Relaxed crystal structures

Nb14CoAl6C7 (P63/m), relaxed in r2SCAN:
{"group": "P6_3/m", "cell": {"a": 8.216, "c": 13.908}, "sites": [["Co", "2c", "1/3", "2/3", 0.25], ["Al", "6h", 0.4735, 0.085, 0.25], ["Al", "6h", 0.195, 0.2467, 0.25], ["Nb", "12i", 0.5219, 0.902, 0.0887], ["Nb", "12i", 0.8105, 0.762, 0.0894], ["Nb", "4f", "2/3", "1/3", 0.0908], ["C", "2b", 0, 0, 0], ["C", "12i", 0.1418, 0.4279, -0.0006]]}

Nb14CoAl6C7 (P63/m), no spin, relaxed in r2SCAN:
{"group": "P6_3/m", "cell": {"a": 8.214, "c": 13.876}, "sites": [["Co", "2c", "1/3", "2/3", 0.25], ["Al", "6h", 0.4686, 0.0779, 0.25], ["Al", "6h", 0.1954, 0.2515, 0.25], ["Nb", "12i", 0.5207, 0.9005, 0.0882], ["Nb", "12i", 0.8115, 0.7623, 0.0894], ["Nb", "4f", "2/3", "1/3", 0.0918], ["C", "2b", 0, 0, 0], ["C", "12i", 0.1413, 0.4275, -0.001]]}

Nb14IrAl6C7 (P63/m), relaxed in r2SCAN:
{"group": "P6_3/m", "cell": {"a": 8.219, "c": 13.959}, "sites": [["Ir", "2c", "1/3", "2/3", 0.25], ["Al", "6h", 0.4653, 0.0731, 0.25], ["Al", "6h", 0.1962, 0.2542, 0.25], ["Nb", "12i", 0.5211, 0.9006, 0.0863], ["Nb", "12i", 0.8125, 0.7627, 0.0891], ["Nb", "4f", "2/3", "1/3", 0.0929], ["C", "2b", 0, 0, 0], ["C", "12i", 0.1418, 0.4274, -0.0011]]}

Nb12Al4SiC6P (P-6), relaxed in r2SCAN:
{"group": "P-6", "cell": {"a": 5.476, "c": 13.193}, "sites": [["Al", "1a", 0, 0, 0], ["P", "1c", "1/3", "2/3", 0], ["Si", "1e", "2/3", "1/3", 0], ["Nb", "6l", 0.3396, -0.0026, 0.1482], ["C", "6l", 0.667, 0.0003, 0.2417], ["Nb", "2g", 0, 0, 0.331], ["Nb", "2h", "1/3", "2/3", 0.3346], ["Nb", "2i", "2/3", "1/3", 0.3335], ["Al", "3k", 0.3294, 0.0024, 0.5]]}

Nb14BeAl6C7 (P63/m), relaxed in r2SCAN:
{"group": "P6_3/m", "cell": {"a": 8.205, "c": 13.873}, "sites": [["Be", "2c", "1/3", "2/3", 0.25], ["Al", "6h", 0.4744, 0.0888, 0.25], ["Al", "6h", 0.1919, 0.2435, 0.25], ["Nb", "12i", 0.5221, 0.9024, 0.0901], ["Nb", "12i", 0.8099, 0.7616, 0.0896], ["Nb", "4f", "2/3", "1/3", 0.0903], ["C", "2b", 0, 0, 0], ["C", "12i", 0.1417, 0.4284, -0.0004]]}

Nb14BeAl6C7 (P63/m), relaxed in PBEsol:
{"group": "P6_3/m", "cell": {"a": 8.172, "c": 13.762}, "sites": [["Be", "2c", "1/3", "2/3", 0.25], ["Al", "6h", 0.4745, 0.0887, 0.25], ["Al", "6h", 0.1919, 0.2437, 0.25], ["Nb", "12i", 0.5221, 0.9023, 0.0896], ["Nb", "12i", 0.8099, 0.7616, 0.089], ["Nb", "4f", "2/3", "1/3", 0.0897], ["C", "2b", 0, 0, 0], ["C", "12i", 0.1417, 0.4284, -0.0004]]}

Nb14Al6BC7 (P63/m), relaxed in r2SCAN:
{"group": "P6_3/m", "cell": {"a": 8.216, "c": 13.664}, "sites": [["B", "2c", "1/3", "2/3", 0.25], ["Al", "6h", 0.475, 0.0996, 0.25], ["Al", "6h", 0.1846, 0.2372, 0.25], ["Nb", "12i", 0.5197, 0.9003, 0.0945], ["Nb", "12i", 0.811, 0.7603, 0.0891], ["Nb", "4f", "2/3", "1/3", 0.0884], ["C", "2b", 0, 0, 0], ["C", "12i", 0.141, 0.4292, 0.001]]}

Nb12BeAl4BC6 (P-6), relaxed in r2SCAN:
{"group": "P-6", "cell": {"a": 5.399, "c": 13.307}, "sites": [["Al", "1a", 0, 0, 0], ["B", "1c", "1/3", "2/3", 0], ["Be", "1e", "2/3", "1/3", 0], ["Nb", "6l", 0.339, -0.0055, 0.1454], ["C", "6l", 0.669, 0.0002, 0.2389], ["Nb", "2g", 0, 0, 0.3311], ["Nb", "2h", "1/3", "2/3", 0.3334], ["Nb", "2i", "2/3", "1/3", 0.3314], ["Al", "3k", 0.3334, 0.0035, 0.5]]}

Nb12BeAl4SiC6 (P-6), relaxed in r2SCAN:
{"group": "P-6", "cell": {"a": 5.381, "c": 13.638}, "sites": [["Al", "1a", 0, 0, 0], ["Si", "1c", "1/3", "2/3", 0], ["Be", "1e", "2/3", "1/3", 0], ["Nb", "6l", 0.3371, -0.0005, 0.1531], ["C", "6l", 0.667, -0.0013, 0.2448], ["Nb", "2g", 0, 0, 0.3355], ["Nb", "2h", "1/3", "2/3", 0.3366], ["Nb", "2i", "2/3", "1/3", 0.3357], ["Al", "3k", 0.3336, 0.0021, 0.5]]}

Nb16Al7C8P (P-6m2), relaxed in r2SCAN:
{"group": "P-6m2", "cell": {"a": 6.246, "c": 13.653}, "sites": [["P", "1a", 0, 0, 0], ["Al", "3j", 0.5071, 0.4929, 0], ["Nb", "6n", 0.1641, 0.8359, 0.1541], ["Nb", "2i", "2/3", "1/3", 0.1598], ["C", "6n", 0.8345, 0.1655, 0.2473], ["C", "2h", "1/3", "2/3", 0.2445], ["Nb", "2g", 0, 0, 0.3375], ["Nb", "6n", 0.4992, 0.5008, 0.3363], ["Al", "3k", 0.1673, 0.8327, 0.5], ["Al", "1f", "2/3", "1/3", 0.5]]}

Nb12Al5SiC6 (P-62m), relaxed in r2SCAN:
{"group": "P-62m", "cell": {"a": 5.39, "c": 13.749}, "sites": [["Nb", "2e", 0, 0, 0.3385], ["Nb", "4h", "1/3", "2/3", 0.3373], ["Nb", "6i", 0.3292, 0, 0.1567], ["Al", "2c", "1/3", "2/3", 0], ["Al", "3g", 0.3356, 0, 0.5], ["Si", "1a", 0, 0, 0], ["C", "6i", 0.6664, 0, 0.2476]]}

Nb15VAl7SiC8 (P3m1), relaxed in r2SCAN:
{"group": "P3m1", "cell": {"a": 6.197, "c": 13.741}, "sites": [["Si", "1a", 0, 0, 0.0013], ["Al", "3d", 0.5117, 0.4883, 0.0032], ["Nb", "3d", 0.1654, 0.8346, 0.1554], ["V", "1c", "2/3", "1/3", 0.1671], ["C", "3d", 0.8305, 0.1695, 0.2449], ["C", "1b", "1/3", "2/3", 0.2461], ["Nb", "1a", 0, 0, 0.3362], ["Nb", "3d", 0.4999, 0.5001, 0.3366], ["Al", "3d", 0.1664, 0.8336, 0.4993], ["Al", "1c", "2/3", "1/3", 0.4997], ["Nb", "1a", 0, 0, 0.6621], ["Nb", "3d", 0.4993, 0.5007, 0.6623], ["C", "3d", 0.8345, 0.1655, 0.7526], ["C", "1b", "1/3", "2/3", 0.7542], ["Nb", "3d", 0.1657, 0.8343, 0.8461], ["Nb", "1c", "2/3", "1/3", 0.8396]]}
